Relaxed surfaces of ScZr3O (Pm-3m)

Miller indices refer to the conventional cell with roughly a = 4.6 Å. A slab's termination, or an adsorbate's site, needn't be the most stable one. Unless it was free, the lattice is the bulk crystal's, which may come from another functional.

A (100) slab with S added as an adsorbate (O4SSc4Zr12), relaxed in RPBE with the first 10 atoms held:
21
Lattice="4.5891 4.5891 0 -4.5891 4.5891 0 0 0 21.8837" pbc="T T F"
O -2.295 2.295 6.086
O 2.295 2.295 6.086
Zr 0 2.295 6.396
Zr -2.295 4.589 6.396
Zr 2.295 4.589 6.396
Zr 0 6.884 6.396
Sc 0 0 8.545
Zr -2.295 2.295 8.545
Zr 2.295 2.295 8.545
Sc 0 4.589 8.545
O -2.295 2.309 10.796
Zr 2.295 4.589 10.804
O -2.295 6.869 10.796
Zr 0 2.295 10.938
Zr 0 6.884 10.938
Zr -2.295 4.589 10.955
Zr 2.295 2.467 13.019
Zr 2.295 6.711 13.019
Sc -4.558 4.589 13.215
Sc -0.031 4.589 13.215
S 2.295 4.589 14.621

A (100) slab with S added as an adsorbate (O4SSc4Zr12), relaxed in RPBE with the first 10 atoms held:
21
Lattice="4.5891 4.5891 0 -4.5891 4.5891 0 0 0 21.8837" pbc="T T F"
Sc 0 0 6.249
Sc 0 4.589 6.249
Zr -2.295 2.295 6.375
Zr 2.295 2.295 6.375
O -2.295 2.295 8.545
Zr 0 2.295 8.545
O 2.295 2.295 8.545
Zr -2.295 4.589 8.545
Zr 2.295 4.589 8.545
Zr 0 6.884 8.545
Zr -2.294 2.295 10.849
Zr 2.294 2.294 10.849
Sc 0 4.589 10.835
Sc 0 0 10.867
Zr 0 2.338 13.06
Zr -2.251 4.589 13.06
Zr 2.249 4.589 13.056
Zr 0 6.839 13.056
O 2.295 2.295 13.317
O 2.293 6.882 13.316
S 4.586 4.586 14.289

A (100) slab with F added as an adsorbate (FO4Sc4Zr12), relaxed in r2SCAN with the first 10 atoms held:
21
Lattice="4.5497 4.5497 0 -4.5497 4.5497 0 0 0 21.8245" pbc="T T F"
O -2.275 2.275 6.096
O 2.275 2.275 6.096
Zr 0 2.275 6.391
Zr -2.275 4.55 6.391
Zr 2.275 4.55 6.391
Zr 0 6.825 6.391
Sc 0 0 8.525
Zr -2.275 2.275 8.525
Zr 2.275 2.275 8.525
Sc 0 4.55 8.525
O 2.266 6.816 10.724
O 2.268 2.268 10.777
Zr 0.003 2.261 10.873
Zr 2.297 4.546 10.909
Zr -2.289 4.553 10.873
Zr -0.004 6.847 10.909
Zr -2.217 2.333 12.928
Zr 2.354 2.354 13.024
Sc -0.011 4.539 13.034
Sc 4.528 4.528 13.227
F 3.391 3.391 14.571

A (100) slab with F added as an adsorbate (FO4Sc4Zr12), relaxed in r2SCAN with the first 10 atoms held:
21
Lattice="4.5497 4.5497 0 -4.5497 4.5497 0 0 0 21.8245" pbc="T T F"
O -2.275 2.275 6.096
O 2.275 2.275 6.096
Zr 0 2.275 6.391
Zr -2.275 4.55 6.391
Zr 2.275 4.55 6.391
Zr 0 6.825 6.391
Sc 0 0 8.525
Zr -2.275 2.275 8.525
Zr 2.275 2.275 8.525
Sc 0 4.55 8.525
O 2.273 6.825 10.728
O 2.261 2.275 10.764
Zr -0.003 2.275 10.884
Zr 2.276 4.545 10.914
Zr -2.274 4.554 10.914
Zr -0.001 6.825 10.86
Zr -2.136 2.275 12.918
Zr -2.273 6.825 12.991
Sc 0.008 4.709 13.178
Sc 0.008 8.94 13.178
F -0.767 6.825 14.455
